Relaxed structures: Im-3m Cr(100) on Fd-3m LaMg2(100)

9 cells of Cr(100) on 2 of LaMg2(100), with [001] along [001]; the film is strained by −1.1% and −1.1% in the plane and +1.2% along its normal. The learned potential PET-MAD placed the film on the substrate, for up to three pairs of terminations. DFT then relaxed up to 6 Å on each side of the interface, with the rest of the substrate held and the rest of the film rigid, and the same atoms of each slab alone.

The interface (Cr72La12Mg24), relaxed in r2SCAN+rVV10:
108
Lattice="6.1934 6.1934 0 -6.1934 6.1934 0 0 0 38.4" pbc="T T F"
Mg -4.662 6.196 7.364
Mg -1.537 6.193 7.365
Mg 1.531 6.196 7.364
Mg 4.656 6.193 7.365
La -0.009 3.093 8.407
La -0.009 9.287 8.407
Mg -3.101 4.625 9.413
Mg 3.092 4.625 9.413
Mg -3.097 7.764 9.415
Mg 3.096 7.764 9.415
La -0.006 6.197 10.384
La 6.188 6.197 10.384
Mg -1.548 3.099 11.584
Mg 1.549 3.096 11.587
Mg -1.548 9.293 11.584
Mg 1.549 9.29 11.587
La -3.097 6.193 12.647
La 3.097 6.193 12.647
Mg 0 1.548 13.742
Mg 0 4.645 13.742
Mg 0 7.742 13.742
Mg 0 10.838 13.742
La 3.097 9.284 14.782
La 3.097 3.099 14.89
Mg -4.591 6.188 15.802
Mg -1.598 6.188 15.804
Mg 1.604 6.191 15.804
Mg 4.593 6.191 15.806
La 0.277 3.07 17.424
La -0.261 9.264 17.425
Mg -3.095 4.479 17.991
Mg 3.1 7.883 18.026
Mg 3.106 4.83 18.44
Mg -3.087 7.497 18.433
La 0.013 6.158 18.617
La -0.003 12.361 18.618
Cr -1.052 3.041 20.483
Cr 1.088 9.235 20.482
Cr -3.079 5.218 20.639
Cr 3.116 7.066 20.646
Cr 1.088 1.089 20.749
Cr 1.082 4.998 20.746
Cr -1.054 7.286 20.75
Cr -3.079 9.241 20.694
Cr -1.047 11.189 20.747
Cr 3.114 9.235 22.046
Cr -1.019 5.109 22.088
Cr 1.053 7.17 22.088
Cr 5.175 7.17 22.088
Cr 1.055 11.302 22.088
Cr 1.029 3.043 22.155
Cr 3.114 5.089 22.153
Cr -3.08 7.191 22.154
Cr -0.994 9.237 22.156
Cr -1.03 3.042 23.594
Cr -3.079 5.104 23.602
Cr 1.041 5.109 23.629
Cr -5.152 7.169 23.63
Cr -1.006 7.169 23.63
Cr 3.114 7.173 23.603
Cr -3.08 9.236 23.639
Cr 1.065 9.235 23.594
Cr -1.006 11.302 23.63
Cr 1.042 3.042 25.103
Cr -1.019 5.103 25.09
Cr 3.114 5.109 25.101
Cr -3.079 7.168 25.101
Cr 1.055 7.174 25.09
Cr 5.174 7.174 25.09
Cr -1.006 9.235 25.103
Cr 3.115 9.235 25.086
Cr 1.055 11.296 25.09
Cr -1.014 3.042 26.572
Cr -3.079 5.106 26.572
Cr 1.05 5.106 26.572
Cr -5.144 7.171 26.572
Cr -1.014 7.171 26.572
Cr 3.114 7.171 26.572
Cr -3.079 9.235 26.572
Cr 1.05 9.235 26.572
Cr -1.015 11.3 26.572
Cr 1.05 3.042 28.064
Cr -1.015 5.106 28.064
Cr 3.114 5.106 28.064
Cr -3.079 7.171 28.064
Cr 1.05 7.171 28.064
Cr 5.179 7.171 28.064
Cr -1.014 9.235 28.064
Cr 3.114 9.235 28.064
Cr 1.05 11.3 28.064
Cr -1.014 3.042 29.557
Cr -3.079 5.106 29.557
Cr 1.05 5.106 29.557
Cr -5.144 7.171 29.557
Cr -1.014 7.171 29.557
Cr 3.114 7.171 29.557
Cr -3.079 9.235 29.557
Cr 1.05 9.235 29.557
Cr -1.015 11.3 29.557
Cr 1.05 3.042 31.049
Cr -1.015 5.106 31.049
Cr 3.114 5.106 31.049
Cr -3.079 7.171 31.049
Cr 1.05 7.171 31.049
Cr 5.179 7.171 31.049
Cr -1.014 9.235 31.049
Cr 3.114 9.235 31.049
Cr 1.05 11.3 31.049

The strained slab of Im-3m Cr(100) alone (Cr72), relaxed in r2SCAN+rVV10:
72
Lattice="6.1934 6.1934 0 -6.1934 6.1934 0 0 0 24" pbc="T T F"
Cr -1.013 3.036 6.8
Cr -3.077 5.1 6.8
Cr 1.052 5.1 6.8
Cr -5.142 7.165 6.8
Cr -1.013 7.165 6.8
Cr 3.116 7.165 6.8
Cr -3.077 9.229 6.8
Cr 1.052 9.229 6.8
Cr -1.013 11.294 6.8
Cr 1.052 3.036 8.272
Cr -1.013 5.1 8.272
Cr 3.116 5.1 8.272
Cr -3.077 7.165 8.272
Cr 1.052 7.165 8.272
Cr 5.181 7.165 8.272
Cr -1.013 9.229 8.272
Cr 3.116 9.229 8.272
Cr 1.052 11.294 8.272
Cr -1.013 3.036 9.773
Cr -3.077 5.1 9.773
Cr 1.052 5.1 9.773
Cr -5.142 7.165 9.773
Cr -1.013 7.165 9.773
Cr 3.116 7.165 9.773
Cr -3.077 9.229 9.773
Cr 1.052 9.229 9.773
Cr -1.013 11.294 9.773
Cr 1.052 3.036 11.261
Cr -1.013 5.1 11.261
Cr 3.116 5.1 11.261
Cr -3.077 7.165 11.261
Cr 1.052 7.165 11.261
Cr 5.181 7.165 11.261
Cr -1.013 9.229 11.261
Cr 3.116 9.229 11.261
Cr 1.052 11.294 11.261
Cr -1.013 3.036 12.746
Cr -3.077 5.1 12.746
Cr 1.052 5.1 12.746
Cr -5.142 7.165 12.746
Cr -1.013 7.165 12.746
Cr 3.116 7.165 12.746
Cr -3.077 9.229 12.746
Cr 1.052 9.229 12.746
Cr -1.013 11.294 12.746
Cr 1.052 3.036 14.239
Cr -1.013 5.1 14.239
Cr 3.116 5.1 14.239
Cr -3.077 7.165 14.239
Cr 1.052 7.165 14.239
Cr 5.181 7.165 14.239
Cr -1.013 9.229 14.239
Cr 3.116 9.229 14.239
Cr 1.052 11.294 14.239
Cr -1.013 3.036 15.731
Cr -3.077 5.1 15.731
Cr 1.052 5.1 15.731
Cr -5.142 7.165 15.731
Cr -1.013 7.165 15.731
Cr 3.116 7.165 15.731
Cr -3.077 9.229 15.731
Cr 1.052 9.229 15.731
Cr -1.013 11.294 15.731
Cr 1.052 3.036 17.224
Cr -1.013 5.1 17.224
Cr 3.116 5.1 17.224
Cr -3.077 7.165 17.224
Cr 1.052 7.165 17.224
Cr 5.181 7.165 17.224
Cr -1.013 9.229 17.224
Cr 3.116 9.229 17.224
Cr 1.052 11.294 17.224

The interface (Cr72La12Mg24), relaxed in r2SCAN+rVV10:
108
Lattice="6.1934 6.1934 0 -6.1934 6.1934 0 0 0 38.4" pbc="T T F"
La -3.092 3.091 7.317
La -3.092 9.284 7.317
Mg -4.665 6.189 8.086
Mg -1.536 6.191 8.082
Mg 1.529 6.189 8.086
Mg 4.658 6.191 8.082
La 0 3.091 9.133
La 0 9.284 9.133
Mg -3.095 4.644 10.28
Mg 3.099 4.644 10.28
Mg -3.092 7.74 10.282
Mg 3.101 7.74 10.282
La -0.003 0.003 11.361
La -0.003 6.196 11.361
Mg -1.548 3.097 12.43
Mg 1.548 3.097 12.43
Mg -1.548 9.29 12.43
Mg 1.548 9.29 12.43
La -3.097 6.193 13.525
La 3.097 6.193 13.525
Mg -0.005 1.621 14.744
Mg 0.072 4.676 14.663
Mg -0.052 10.89 14.708
Mg 0.063 7.746 14.834
La -3.123 3.294 15.48
La -3.014 9.242 15.698
Mg 4.226 6.371 16.597
Mg -4.616 6.213 16.817
Mg -1.395 5.963 16.938
La 0.701 3.395 18.052
La -0.057 9.59 18.207
Mg 1.457 6.756 18.309
Mg -2.685 2.904 18.751
Mg -2.891 7.426 18.845
Mg -0.542 0.634 18.983
Mg 3.45 4.806 18.951
Cr -2.721 4.969 20.707
Cr -0.638 7.005 20.657
Cr -0.665 2.873 20.794
Cr 1.373 4.957 20.786
Cr -4.78 7.016 20.831
Cr 3.443 6.989 20.777
Cr 1.433 9.046 20.775
Cr -2.725 9.097 20.889
Cr -0.651 11.097 20.875
Cr -0.665 0.806 22.213
Cr -2.724 2.879 22.193
Cr 1.392 2.883 22.229
Cr -4.78 4.928 22.226
Cr -0.668 4.941 22.215
Cr 3.458 4.941 22.231
Cr -2.713 7.006 22.189
Cr 1.396 7 22.224
Cr -0.648 9.05 22.218
Cr -0.665 2.873 23.725
Cr -2.724 4.938 23.706
Cr 1.398 4.938 23.728
Cr -4.788 7 23.725
Cr -0.66 6.998 23.706
Cr 3.466 7.004 23.719
Cr -2.725 9.063 23.738
Cr 1.407 9.064 23.724
Cr -0.659 11.127 23.739
Cr -0.662 0.808 25.196
Cr -2.725 2.872 25.192
Cr 1.403 2.872 25.2
Cr -4.788 4.936 25.2
Cr -0.662 4.937 25.198
Cr 3.467 4.938 25.2
Cr -2.724 6.999 25.191
Cr 1.403 7.002 25.2
Cr -0.66 9.063 25.198
Cr -0.661 2.872 26.676
Cr -2.725 4.936 26.676
Cr 1.404 4.936 26.676
Cr -4.79 7 26.676
Cr -0.661 7 26.676
Cr 3.468 7 26.676
Cr -2.725 9.065 26.676
Cr 1.404 9.065 26.676
Cr -0.661 11.129 26.676
Cr -0.661 0.807 28.168
Cr -2.725 2.872 28.168
Cr 1.404 2.872 28.168
Cr -4.79 4.936 28.168
Cr -0.661 4.936 28.168
Cr 3.468 4.936 28.168
Cr -2.725 7 28.168
Cr 1.404 7.001 28.168
Cr -0.661 9.065 28.168
Cr -0.661 2.872 29.661
Cr -2.725 4.936 29.661
Cr 1.404 4.936 29.661
Cr -4.79 7 29.661
Cr -0.661 7 29.661
Cr 3.468 7 29.661
Cr -2.725 9.065 29.661
Cr 1.404 9.065 29.661
Cr -0.661 11.129 29.661
Cr -0.661 0.807 31.153
Cr -2.725 2.872 31.153
Cr 1.404 2.872 31.153
Cr -4.79 4.936 31.153
Cr -0.661 4.936 31.153
Cr 3.468 4.936 31.153
Cr -2.725 7 31.153
Cr 1.404 7.001 31.153
Cr -0.661 9.065 31.153

The interface (Cr72La12Mg24), relaxed in r2SCAN+rVV10:
108
Lattice="6.1934 6.1934 0 -6.1934 6.1934 0 0 0 38.4" pbc="T T F"
Mg -1.229 6.186 7.176
Mg 4.965 6.186 7.176
La 0.02 3.088 8.189
La 0.02 9.282 8.189
Mg -3.083 4.647 9.098
Mg 3.111 4.647 9.098
Mg -3.083 7.735 9.098
Mg 3.111 7.735 9.098
La -0.031 6.196 10.16
La 6.163 6.196 10.16
Mg -1.548 3.097 11.3
Mg 1.558 3.096 11.293
Mg -1.548 9.291 11.3
Mg 1.559 9.29 11.293
La -3.102 6.192 12.414
La 3.091 6.192 12.414
Mg 0 1.548 13.448
Mg 0 4.645 13.448
Mg 0 7.742 13.448
Mg 0 10.838 13.448
La 3.063 9.291 14.639
La 3.066 3.097 15.135
Mg -1.658 6.217 15.599
Mg 4.535 6.17 15.6
Mg -4.697 6.202 15.734
Mg 1.496 6.187 15.734
La -0.265 3.097 16.296
La 0.301 9.291 16.581
Mg -3.073 4.574 18.202
Mg 3.122 7.815 18.204
Mg 2.041 4.992 18.591
Mg -4.152 7.399 18.592
La -0.516 6.787 18.685
La -0.513 11.795 18.684
Mg -2.233 9.292 18.903
Mg -0.332 3.1 19.253
Cr -2.385 3.1 20.945
Cr 1.849 3.099 20.948
Cr -4.367 5.18 20.865
Cr 3.863 5.184 20.949
Cr -2.331 7.209 20.95
Cr 1.827 7.212 20.865
Cr -0.194 9.293 20.854
Cr -0.241 1.054 21.024
Cr -0.24 5.144 21.024
Cr -2.285 9.293 22.344
Cr -0.254 3.099 22.372
Cr -2.311 5.161 22.396
Cr 1.825 5.167 22.38
Cr -4.368 7.226 22.38
Cr -0.238 7.228 22.359
Cr 3.883 7.232 22.396
Cr 1.821 9.293 22.388
Cr -0.238 11.358 22.358
Cr -0.242 1.034 23.903
Cr -2.308 3.1 23.89
Cr 1.827 3.1 23.881
Cr -4.37 5.164 23.876
Cr -0.242 5.164 23.903
Cr 3.89 5.163 23.884
Cr -2.303 7.229 23.885
Cr 1.824 7.228 23.876
Cr -0.238 9.293 23.867
Cr -0.24 3.099 25.359
Cr -2.305 5.164 25.365
Cr 1.825 5.164 25.36
Cr -4.368 7.229 25.36
Cr -0.239 7.231 25.357
Cr 3.888 7.228 25.365
Cr -2.303 9.293 25.353
Cr 1.823 9.293 25.364
Cr -0.239 11.355 25.357
Cr -0.239 1.035 26.84
Cr -2.304 3.099 26.84
Cr 1.825 3.099 26.84
Cr -4.368 5.164 26.84
Cr -0.239 5.164 26.84
Cr 3.89 5.164 26.84
Cr -2.304 7.228 26.84
Cr 1.826 7.228 26.84
Cr -0.239 9.293 26.84
Cr -0.239 3.099 28.332
Cr -2.304 5.164 28.332
Cr 1.825 5.164 28.332
Cr -4.368 7.228 28.332
Cr -0.239 7.228 28.332
Cr 3.89 7.228 28.332
Cr -2.304 9.293 28.332
Cr 1.826 9.293 28.332
Cr -0.239 11.357 28.332
Cr -0.239 1.035 29.825
Cr -2.304 3.099 29.825
Cr 1.825 3.099 29.825
Cr -4.368 5.164 29.825
Cr -0.239 5.164 29.825
Cr 3.89 5.164 29.825
Cr -2.304 7.228 29.825
Cr 1.826 7.228 29.825
Cr -0.239 9.293 29.825
Cr -0.239 3.099 31.318
Cr -2.304 5.164 31.318
Cr 1.825 5.164 31.318
Cr -4.368 7.228 31.318
Cr -0.239 7.228 31.318
Cr 3.89 7.228 31.318
Cr -2.304 9.293 31.318
Cr 1.826 9.293 31.318
Cr -0.239 11.357 31.318
